Relaxed surfaces of AgAsS (Pnma)

Miller indices refer to the conventional cell with roughly a = 12.1 Å, b = 4.0 Å, c = 5.9 Å. A slab's termination, or an adsorbate's site, needn't be the most stable one. Unless it was free, the lattice is the bulk crystal's, which may come from another functional.

A (010) slab (12 Ag, 12 As and 12 S atoms), relaxed in r2SCAN:
36
Lattice="6.0476 0 0 0 12.0202 0 0 0 24.0676" pbc="T T F"
S 1.975 4.152 7.182
As 0.725 5.945 7.213
S 1.048 10.162 7.182
As 2.299 11.955 7.213
Ag 0.879 2.027 7.868
Ag 2.145 8.037 7.868
S 4.716 1.751 8.967
S 4.355 7.761 8.967
As 5.262 5.712 9.121
As 3.809 11.722 9.121
Ag 3.379 3.912 9.284
Ag 5.693 9.922 9.284
Ag 0.349 1.931 10.898
Ag 2.675 7.942 10.898
As 2.226 0.097 11.061
As 0.798 6.107 11.061
S 1.725 4.084 11.174
S 1.299 10.094 11.174
S 4.749 1.926 12.893
S 4.323 7.936 12.893
As 5.25 5.913 13.006
As 3.822 11.923 13.006
Ag 3.372 4.079 13.169
Ag 5.699 10.089 13.169
Ag 0.355 2.098 14.784
Ag 2.669 8.108 14.784
As 2.238 0.299 14.947
As 0.785 6.309 14.947
S 1.692 4.259 15.1
S 1.332 10.269 15.1
Ag 3.903 3.983 16.199
Ag 5.169 9.993 16.199
As 3.749 0.065 16.855
S 4.999 1.858 16.886
As 5.323 6.075 16.855
S 4.072 7.869 16.886

A (011) slab (16 Ag, 16 As and 16 S atoms), relaxed in r2SCAN:
48
Lattice="7.1783 0 0 0 12.0202 0 0 0 25.3753" pbc="T T F"
As 5.215 6.223 7.321
As 1.626 11.807 7.321
S 2.106 7.902 7.541
S 5.695 10.129 7.541
S 2.544 1.77 7.785
S 6.133 4.24 7.785
Ag 4.996 2.026 7.997
Ag 1.407 3.984 7.997
As 2.966 6.014 8.258
Ag 6.857 7.984 8.298
Ag 3.268 10.046 8.298
As 6.555 12.016 8.258
Ag 2.915 2.071 10.295
Ag 6.504 3.939 10.295
As 3.228 6.216 10.769
As 6.818 11.814 10.769
S 7.155 7.838 10.858
S 3.566 10.192 10.858
S 0.481 1.831 11.154
S 4.07 4.179 11.154
As 4.403 0.152 11.425
As 0.814 5.858 11.425
Ag 4.767 8.125 11.706
Ag 1.177 9.905 11.706
Ag 0.68 2.115 13.67
Ag 4.269 3.895 13.67
As 1.044 6.162 13.95
As 4.633 11.868 13.95
S 4.965 7.841 14.221
S 1.376 10.189 14.221
S 5.47 1.828 14.517
S 1.881 4.182 14.517
As 2.218 0.206 14.606
As 5.807 5.804 14.606
Ag 2.531 8.081 15.08
Ag 6.12 9.949 15.08
As 2.48 0.004 17.117
Ag 5.767 1.974 17.078
Ag 2.178 4.036 17.078
As 6.07 6.006 17.117
Ag 0.45 8.036 17.378
Ag 4.039 9.994 17.378
S 2.903 7.78 17.59
S 6.492 10.25 17.59
S 3.341 1.892 17.834
S 6.93 4.119 17.834
As 0.232 0.213 18.054
As 3.821 5.797 18.054
